Relaxed surfaces of MnLi2N2 (P42/nmc)

Miller indices refer to the conventional cell with roughly a = 3.2 Å, c = 9.2 Å. A slab's termination, or an adsorbate's site, needn't be the most stable one. Unless it was free, the lattice is the bulk crystal's, which may come from another functional.

A (112) slab (24 Li, 12 Mn and 24 N atoms), relaxed in r2SCAN with the first 22 atoms held:
60
Lattice="4.5848 0 0 0 10.164 0 0 0 26.5556" pbc="T T F"
Mn 0 3.014 11.232
Mn 0 8.096 11.232
N 1.146 1.632 11.818
N 3.439 6.714 11.818
Li 2.292 4.732 12.1
Li 2.292 9.814 12.1
Li 0 0.262 12.409
Li 0 5.344 12.409
N 3.439 3.362 12.692
N 1.146 8.444 12.692
Mn 2.292 1.98 13.278
Mn 2.292 7.062 13.278
N 3.439 0.598 13.864
N 1.146 5.68 13.864
Li 0 3.698 14.146
Li 0 8.78 14.146
Li 2.292 4.31 14.455
Li 2.292 9.392 14.455
N 1.146 2.328 14.738
N 3.439 7.41 14.738
Mn 0 0.946 15.324
Mn 0 6.028 15.324
Li 1.886 1.493 7.575
N 1.514 3.308 7.941
N 3.199 8.38 7.857
Li 4.198 6.741 8.028
Li 2.024 6.761 7.975
Li 4.369 3.856 8.331
N 1.131 0.127 8.662
N 3.113 5.372 8.772
Mn 4.45 9.027 8.931
Mn 2.17 8.965 9.185
Mn 2.234 3.936 9.264
N 0.889 7.572 9.472
Li 4.51 1.085 9.779
N 3.457 2.736 9.813
Li 4.406 5.787 10.12
Li 2.256 1.242 10.24
Li 2.147 6.337 10.329
N 3.462 9.585 10.426
N 1.085 4.421 10.617
N 3.499 4.621 15.94
N 1.121 9.619 16.129
Li 2.437 2.704 16.227
Li 2.327 7.799 16.312
Li 0.179 3.255 16.435
N 1.128 6.305 16.745
Li 0.073 7.955 16.778
N 3.694 1.468 17.083
Mn 2.35 5.105 17.293
Mn 2.413 0.076 17.37
Mn 0.132 0.013 17.624
N 1.471 3.668 17.784
N 3.45 8.913 17.892
Li 0.216 5.184 18.228
Li 0.386 2.3 18.526
Li 2.559 2.278 18.582
N 3.071 5.731 18.616
N 1.384 0.66 18.698
Li 2.685 7.546 18.972

A (112) slab (24 Li, 12 Mn and 24 N atoms), relaxed in r2SCAN:
60
Lattice="4.5848 0 0 0 10.164 0 0 0 26.2464" pbc="T T F"
Li 0.805 0.285 7.402
Li 3.777 5.366 7.401
N 3.233 3.319 7.639
N 1.35 8.401 7.64
Li 0.595 3.386 7.923
Li 3.988 8.468 7.923
Mn 2.76 1.959 8.407
Mn 1.823 7.041 8.407
N 3.69 0.483 8.487
N 0.893 5.565 8.487
Li 2.28 4.338 9.2
Li 2.303 9.419 9.2
N 1.371 2.242 9.428
N 3.211 7.324 9.428
Mn 0.112 0.868 10.151
Mn 4.471 5.95 10.151
Li 0.216 3.421 10.873
N 3.256 4.521 10.854
Li 4.367 8.502 10.873
N 1.327 9.604 10.854
Li 2.433 2.625 11.003
Li 2.149 7.707 11.003
N 3.39 1.121 11.668
N 1.194 6.203 11.667
Mn 2.235 4.919 12.212
Mn 2.349 10.001 12.212
N 1.093 3.51 12.627
N 3.49 8.592 12.628
Li 0.043 1.76 12.918
Li 4.543 6.842 12.919
Li 2.25 2.111 13.328
Li 2.335 7.193 13.328
N 1.198 0.361 13.619
N 3.386 5.443 13.619
Mn 4.527 4.034 14.035
Mn 0.057 9.116 14.035
N 3.486 2.75 14.579
N 1.097 7.832 14.578
Li 4.441 1.246 15.244
Li 0.141 6.328 15.244
Li 2.075 0.451 15.374
N 0.963 4.432 15.393
Li 2.508 5.532 15.374
N 3.619 9.513 15.393
Mn 2.179 3.003 16.096
Mn 2.404 8.085 16.095
N 0.919 1.629 16.819
N 3.664 6.712 16.819
Li 4.572 4.615 17.046
Li 0.011 9.698 17.047
Mn 4.115 1.912 17.84
N 3.185 3.388 17.759
Mn 0.468 6.994 17.839
N 1.398 8.47 17.759
Li 1.695 0.485 18.324
Li 2.887 5.567 18.323
N 3.642 0.552 18.607
N 0.94 5.634 18.607
Li 1.485 3.587 18.845
Li 3.098 8.668 18.845
